Relaxed structures: amorphous SiO2/HfO2 with an oxide layer of 50% Be and 50% W

Each slab has the added oxide between SiO2 below and HfO2 above. Learned potentials melted, quenched and relaxed it. DFT then relaxed only its middle, for up to 12 steps.

A slab (Be4Hf24O112Si24W4), relaxed in r2SCAN:
168
Lattice="10.5 0 0 0 10.5 0 0 0 29" pbc="T T F"
O 8.124 0.929 5.107
O 9.106 3.44 5.308
O 7.974 6.078 5.251
O 7.489 8.835 5.324
O 5.513 0.102 5.421
O 0.269 1.223 5.379
Si 9.298 1.867 5.745
Si 7.098 10.354 5.769
O 2.879 0.58 5.92
O 4.642 2.486 6.012
Si 8.251 4.642 6.03
O 5.643 7.14 6.045
Si 7.268 7.373 6.005
O 6.774 4.021 6.23
O 1.047 9.253 6.184
Si 1.318 0.357 6.3
Si 4.408 0.924 6.304
O 4.247 4.987 6.267
O 2.831 7.26 6.364
Si 5.257 3.793 6.699
Si 4.265 6.544 6.687
Si 1.547 7.996 7.09
O 7.22 0.104 7.381
O 9.171 1.807 7.366
O 9.016 5.047 7.419
O 0.276 7.023 7.373
O 8.074 7.434 7.438
O 1.049 0.831 7.837
O 4.71 0.629 7.894
Si 9.333 6.546 7.993
O 5.75 8.758 8.197
O 5.366 3.629 8.311
O 4.401 6.579 8.309
Si 6.03 10.327 8.435
Si 10.263 1.562 8.518
O 2.059 8.61 8.498
O 2.837 3.448 8.871
O 0.209 3.008 9.115
Si 5.181 7.648 9.195
Si 4.323 3.463 9.546
O 9.404 6.538 9.6
O 9.658 0.597 9.654
Si 1.533 3.557 9.834
O 6.343 0.098 9.987
O 6.352 6.985 10.05
Si 2.63 8.859 9.972
O 4.161 8.396 10.194
O 1.414 5.101 10.275
O 2.626 10.444 10.337
O 4.327 2.056 10.439
O 4.486 4.689 10.591
O 1.796 7.834 10.887
O 9.499 8.745 10.898
Si 3.002 1.343 11.061
O 1.864 2.503 11.061
Si 9.402 7.146 11.113
Si 9.6 10.357 11.101
Si 1.579 6.295 11.375
Si 6.563 7.205 11.642
Si 6.67 10.324 11.56
O 8.189 0.299 11.808
O 0.383 0.255 11.941
O 8.067 6.716 11.92
O 0.089 6.451 11.999
O 6.454 8.781 11.981
Si 4.316 5.212 12.137
O 2.83 5.891 12.305
O 5.436 6.371 12.428
O 5.634 0.639 12.516
O 3.035 0.847 12.717
Be 1.349 0.347 13.042
O 4.495 4.002 13.118
Si 4.484 0.653 13.637
O 9.556 8.425 13.995
Be 5.043 3.594 14.426
O 0.877 10.489 14.424
O 4.731 1.973 14.613
O 4.418 9.884 14.629
Be 9.879 9.846 14.67
O 8.742 0.565 14.858
O 8.488 5.98 14.901
W 9.681 7.267 15.382
O 5.808 4.333 15.52
O 0.739 6.431 15.541
O 2.54 4.171 15.697
O 3.244 6.947 15.929
O 6.624 1.596 16.199
O 6.013 7.325 16.151
Hf 4.448 8.526 16.25
O 10.144 9.173 16.212
Hf 1.322 0.247 16.329
O 2.973 1.365 16.298
Hf 6.981 5.648 16.268
W 8.55 1.455 16.393
W 4.784 1.514 16.613
O 10.348 1.673 16.607
W 2.316 5.535 16.685
O 8.36 3.281 16.948
O 2.616 9.317 16.852
O 8.82 7.264 17.035
O 5.011 10.41 17.32
O 8.341 0.217 17.736
O 0.961 5.146 17.942
O 4.614 2.634 17.99
O 3.638 5.344 17.981
O 7.262 5.394 18.316
O 0.781 7.719 18.28
Hf 9.497 8.844 18.275
O 0.665 10.287 18.277
O 4.367 8.146 18.472
Hf 2.368 8.83 18.814
O 7.426 8.584 18.91
Hf 8.173 3.529 18.957
O 6.815 2.192 19.425
Be 5.781 8.61 19.38
O 2.219 2.114 19.529
O 9.542 2.213 19.474
Hf 7.475 0.366 19.747
Hf 0.616 6.158 19.663
Hf 4.154 6.255 19.78
Hf 0.61 1.047 19.859
Hf 3.839 3.121 19.85
Hf 7.668 6.655 19.857
O 9.51 7.419 19.863
O 2.372 7.189 20.066
O 5.361 4.562 20.227
O 9.176 4.908 20.171
O 5.79 9.966 20.232
O 9.344 10.084 20.196
O 2.563 4.638 20.269
O 5.806 7.281 20.28
O 2.137 10.035 20.316
O 0.524 0.741 21.888
O 4.024 0.748 21.884
O 7.524 0.748 21.887
O 0.528 5.99 21.892
O 4.025 5.999 21.889
O 7.524 6 21.892
O 0.526 3.465 22.082
O 4.025 3.473 22.085
O 7.528 3.474 22.08
O 0.525 8.714 22.073
O 4.026 8.721 22.087
O 7.524 8.721 22.085
Hf 2.275 4.586 22.374
Hf 5.776 4.59 22.37
Hf 9.278 4.588 22.373
Hf 2.274 9.835 22.366
Hf 5.774 9.838 22.372
Hf 9.275 9.837 22.367
Hf 0.524 1.997 23.473
Hf 4.024 2 23.47
Hf 7.525 2.004 23.469
Hf 4.024 7.25 23.476
Hf 0.525 7.252 23.471
Hf 7.524 7.253 23.476
O 2.273 0.705 23.838
O 5.772 0.71 23.841
O 9.274 0.707 23.84
O 2.277 5.957 23.846
O 5.773 5.959 23.844
O 9.275 5.959 23.845
O 2.273 3.147 23.902
O 9.275 3.149 23.899
O 5.777 3.15 23.895
O 2.27 8.399 23.897
O 5.775 8.401 23.904
O 9.278 8.402 23.896

A slab (Be4Hf24O112Si24W4), relaxed in r2SCAN:
168
Lattice="10.5 0 0 0 10.5 0 0 0 29" pbc="T T F"
O 7.371 4.934 5.211
O 4.651 5.591 5.183
O 2.756 3.813 5.419
O 6.246 7.569 5.397
O 1.428 1.684 5.458
O 9.384 2.866 5.453
O 9.777 0.232 5.722
Si 6.162 5.963 5.7
O 4.251 1.66 5.885
Si 10.389 1.69 6.026
Si 8.045 3.649 6.039
Si 3.29 5.213 6.002
O 2.093 6.323 6.014
O 6.211 10.37 6.024
Si 2.782 2.344 6.107
O 6.855 2.518 6.062
O 8.3 8.687 6.171
Si 6.706 8.83 6.343
O 0.492 8.458 6.361
Si 5.757 1.38 6.498
Si 9.676 9.382 6.606
Si 1.117 7.121 7.052
O 6.214 5.723 7.305
O 8.59 4.231 7.479
O 3.717 4.89 7.532
O 10.267 6.33 7.538
O 10.495 1.789 7.658
O 2.528 2.356 7.726
O 6.161 8.542 7.84
O 5.701 1.542 8.111
O 9.468 9.701 8.177
O 0.676 4.146 8.343
Si 9.78 4.975 8.304
Si 5.046 5.304 8.337
O 2.06 7.514 8.323
Si 1.121 2.605 8.499
O 5.428 3.987 9.241
O 4.768 6.707 9.154
Si 5.354 8.242 9.221
Si 5.455 2.373 9.477
O 4.339 9.515 9.496
O 9.129 5.223 9.758
Si 9.808 9.711 9.751
Si 1.541 7.476 9.886
O 0.657 8.844 9.943
O 4.059 1.708 9.988
O 1.33 2.132 10.014
O 0.969 5.998 10.275
O 9.785 0.723 10.412
O 8.759 8.742 10.478
Si 4.005 0.204 10.583
O 6.558 1.955 10.643
O 6.25 8.265 10.553
Si 10.217 5.18 10.97
Si 0.164 1.952 11.126
O 2.566 7.766 11.11
O 2.591 10.384 11.273
O 10.266 3.562 11.358
Si 7.498 8.687 11.45
O 4.993 0.266 11.874
Si 6.43 0.985 11.968
Si 2.307 9.023 12.094
O 7.414 10.203 12.055
O 9.835 6.122 12.197
O 0.472 1.386 12.599
O 7.658 7.565 12.601
O 0.859 9.245 12.778
O 6.635 1.872 13.335
Si 8.782 6.619 13.336
O 3.384 8.778 13.304
O 2.876 5.256 13.361
Si 0.316 0.078 13.558
O 8.37 5.291 14.113
O 9.342 10.371 14.112
O 9.426 7.688 14.385
O 2.244 2.764 14.499
Be 9.493 4.347 14.521
O 9.171 2.788 14.587
Be 8.708 9.124 14.657
O 1.395 0.264 14.816
W 2.213 4.552 14.78
O 5.048 6.919 14.821
O 0.408 4.856 14.896
W 3.656 7.886 14.902
W 7.517 2.231 14.968
O 2.241 6.92 15.488
O 6.931 3.576 15.919
Be 9.253 7.687 15.95
O 7.415 0.845 16.015
O 8.044 8.707 16.017
W 1.857 1.526 16.111
O 3.365 4.578 16.186
O 3.942 9.085 16.181
O 0.586 2.679 16.48
O 3.496 1.925 16.609
O 10.468 7.831 16.799
Be 1.359 7.105 16.874
O 1.603 0.417 17.675
O 1.378 5.752 17.741
Hf 7.342 9.54 17.746
O 5.513 0.022 17.931
O 9.157 0.071 17.918
O 5.671 2.695 17.923
O 8.937 2.807 17.914
O 5.543 5.207 17.922
O 8.98 5.32 17.898
Hf 3.978 3.775 18.005
O 2.105 8.212 17.981
Hf 0.162 3.972 18.209
Hf 7.277 3.962 18.183
O 5.852 8.064 18.332
Hf 4.029 9.118 18.327
O 2.051 3.244 18.407
Hf 0.132 9.186 18.367
O 8.586 8.233 18.724
Hf 5.603 1.361 19.459
Hf 8.987 1.4 19.46
Hf 2.009 1.515 19.538
Hf 5.406 6.435 19.456
Hf 9.132 6.514 19.5
Hf 2.006 6.615 19.465
O 3.879 2.408 19.684
O 0.183 2.508 19.719
O 3.7 5.165 19.747
O 3.786 7.668 19.733
O 7.296 0.004 19.842
O 7.284 2.621 19.785
O 0.319 7.723 19.774
O 3.635 10.413 19.834
O 7.273 5.455 19.879
O 0.258 5.177 19.952
O 0.332 10.485 19.965
O 2.013 1.102 21.591
O 5.508 1.1 21.585
O 9.017 1.103 21.583
O 2.014 6.35 21.587
O 5.511 6.351 21.587
O 9.014 6.354 21.585
O 2.012 3.828 21.781
O 5.509 3.83 21.776
O 9.01 3.832 21.778
O 2.014 9.077 21.779
O 5.51 9.079 21.783
O 9.013 9.083 21.779
Hf 0.261 4.948 22.071
Hf 3.76 4.949 22.072
Hf 7.26 4.948 22.07
Hf 0.265 10.199 22.072
Hf 3.761 10.198 22.076
Hf 7.261 10.197 22.07
Hf 2.011 2.364 23.173
Hf 5.509 2.363 23.166
Hf 9.011 2.362 23.166
Hf 2.011 7.613 23.17
Hf 5.511 7.612 23.171
Hf 9.012 7.615 23.167
O 0.261 1.074 23.542
O 3.762 1.075 23.545
O 7.262 1.073 23.536
O 0.262 6.325 23.539
O 3.761 6.324 23.543
O 7.263 6.324 23.539
O 0.259 3.515 23.596
O 3.761 3.516 23.598
O 7.258 3.513 23.592
O 0.262 8.767 23.597
O 3.76 8.765 23.603
O 7.262 8.764 23.596

A slab (Be4Hf24O112Si24W4), relaxed in r2SCAN:
168
Lattice="10.5 0 0 0 10.5 0 0 0 29" pbc="T T F"
O 0.847 8.879 5.047
O 0.932 1.259 5.262
O 0.265 6.257 5.374
O 2.784 7.264 5.389
Si 1.23 7.497 5.817
Si 0.783 10.255 5.898
O 1.045 3.868 5.967
O 8.918 4.305 6.036
O 5.348 8.243 5.999
O 4.71 5.647 6.127
Si 4.135 7.156 6.246
Si 10.377 4.962 6.28
Si 1.398 2.364 6.391
O 9.794 10.191 6.494
O 8.168 1.87 6.617
O 2.973 2.084 6.693
O 4.761 0.127 6.783
O 6.418 3.913 6.814
O 2.071 10.156 6.916
Si 7.937 3.423 6.991
O 7.31 9.97 6.999
Si 5.804 9.42 7.067
Si 8.584 0.428 7.241
Si 3.33 0.616 7.323
Si 5.347 4.935 7.442
O 1.03 7.616 7.446
O 0.608 2.029 7.772
O 10.328 5.417 7.843
O 3.703 7.353 7.805
O 4.253 4.157 8.352
O 5.888 6.121 8.464
O 8.192 3.64 8.564
Si 0.256 6.779 8.611
O 5.713 8.797 8.571
O 9.165 0.664 8.763
O 3.46 0.611 8.93
Si 4.938 7.411 8.861
Si 0.028 1.594 9.185
O 9.638 7.746 9.325
O 6.932 0.47 9.82
O 1.233 6.23 9.797
Si 4.104 3.598 9.87
Be 8.309 0.022 10.01
O 1.079 0.695 9.954
O 5.197 2.433 10
O 2.7 2.799 10.121
O 10.019 2.767 10.136
Si 8.618 3.6 10.102
Si 2.633 1.154 10.226
O 4.536 7.316 10.409
Si 6.41 1.68 10.701
O 8.738 5.061 10.709
Si 9.657 8.272 10.9
O 7.533 2.817 10.957
O 4.362 4.756 10.959
O 9.193 9.815 11.035
Si 1.232 6.58 11.399
O 0.671 8.107 11.432
Si 4.2 6.247 11.593
O 3.024 0.573 11.664
O 8.69 7.347 11.82
O 2.667 6.439 12.031
Si 9.08 5.792 12.115
O 6.018 1.114 12.153
O 0.192 5.673 12.255
Be 9.767 0.198 12.428
O 0.682 0.039 12.803
O 8.613 1.077 12.853
O 5.056 6.505 12.912
Si 2.205 0.364 13.101
O 8.335 5.17 13.377
W 6.969 1.148 13.749
O 2.169 1.912 13.803
O 6.884 3.052 13.995
O 2.999 9.976 14.173
O 7.388 9.834 14.26
O 5.396 0.795 14.501
Si 7.34 4.532 14.475
Si 4.91 6.494 14.568
O 6.245 5.579 14.944
O 10.435 2.768 15.135
O 3.656 5.668 15.087
O 4.928 7.996 15.171
O 9.671 9.045 15.447
O 8.277 1.238 15.59
W 2.058 2.095 15.62
Hf 4.407 9.872 15.698
O 8.194 4.167 15.861
O 3.633 1.509 16.045
W 8.084 9.384 15.982
O 2.025 3.832 16.198
W 9.137 2.662 16.295
Be 3.03 5.108 16.303
O 1.071 0.808 16.409
O 7.456 7.773 16.486
O 6.229 10.348 16.575
O 3.427 9.695 17.554
O 8.52 9.955 17.749
O 10.254 2.875 17.792
O 3.027 5.322 17.813
O 7.912 2.279 17.964
O 8.036 5.511 18.243
O 5.53 5.606 18.169
Hf 1.722 0.115 18.312
O 5.401 2.253 18.296
O 2.343 2.146 18.359
Hf 6.769 7.207 18.357
O 0.648 8.91 18.416
Hf 6.649 0.516 18.47
Hf 1.532 4.081 18.474
O 0.535 5.918 18.455
O 5.92 9.054 18.601
Hf 6.69 3.939 18.667
Be 1.213 7.436 19.041
O 2.831 7.487 19.474
Hf 4.019 5.727 19.604
O 8.277 7.625 19.59
Hf 4.194 9.089 19.643
Hf 9.497 9.284 19.617
Hf 3.936 2.149 19.719
Hf 9.285 2.216 19.706
Hf 9.444 5.742 19.683
O 2.936 0.225 19.908
O 8.153 0.5 19.933
O 0.218 0.58 19.884
O 2.877 4.018 19.984
O 5.38 0.485 20.131
O 8.115 3.838 20.069
O 0.172 3.901 20.107
O 5.383 7.276 20.142
O 5.381 3.976 20.178
O 0.158 7.471 20.267
O 4.265 2.199 21.8
O 9.512 2.197 21.797
O 4.26 5.691 21.802
O 9.51 5.691 21.804
O 4.264 9.19 21.803
O 9.512 9.188 21.802
O 1.538 2.194 21.997
O 6.789 2.192 21.992
O 1.536 5.693 22.005
O 6.787 5.691 21.999
O 1.538 9.19 22
O 6.788 9.191 21.997
Hf 0.426 0.442 22.284
Hf 5.676 0.443 22.286
Hf 0.423 3.942 22.289
Hf 5.672 3.942 22.285
Hf 0.423 7.442 22.292
Hf 5.673 7.44 22.286
Hf 3.01 2.193 23.384
Hf 8.26 2.193 23.381
Hf 3.009 5.691 23.389
Hf 8.258 5.691 23.387
Hf 3.009 9.191 23.387
Hf 8.258 9.19 23.385
O 1.863 0.443 23.81
O 4.303 0.444 23.756
O 7.113 0.444 23.81
O 9.552 0.445 23.751
O 1.86 3.94 23.816
O 4.301 3.942 23.758
O 7.11 3.941 23.81
O 9.552 3.941 23.761
O 1.86 7.444 23.82
O 4.3 7.441 23.757
O 7.11 7.442 23.813
O 9.55 7.442 23.762
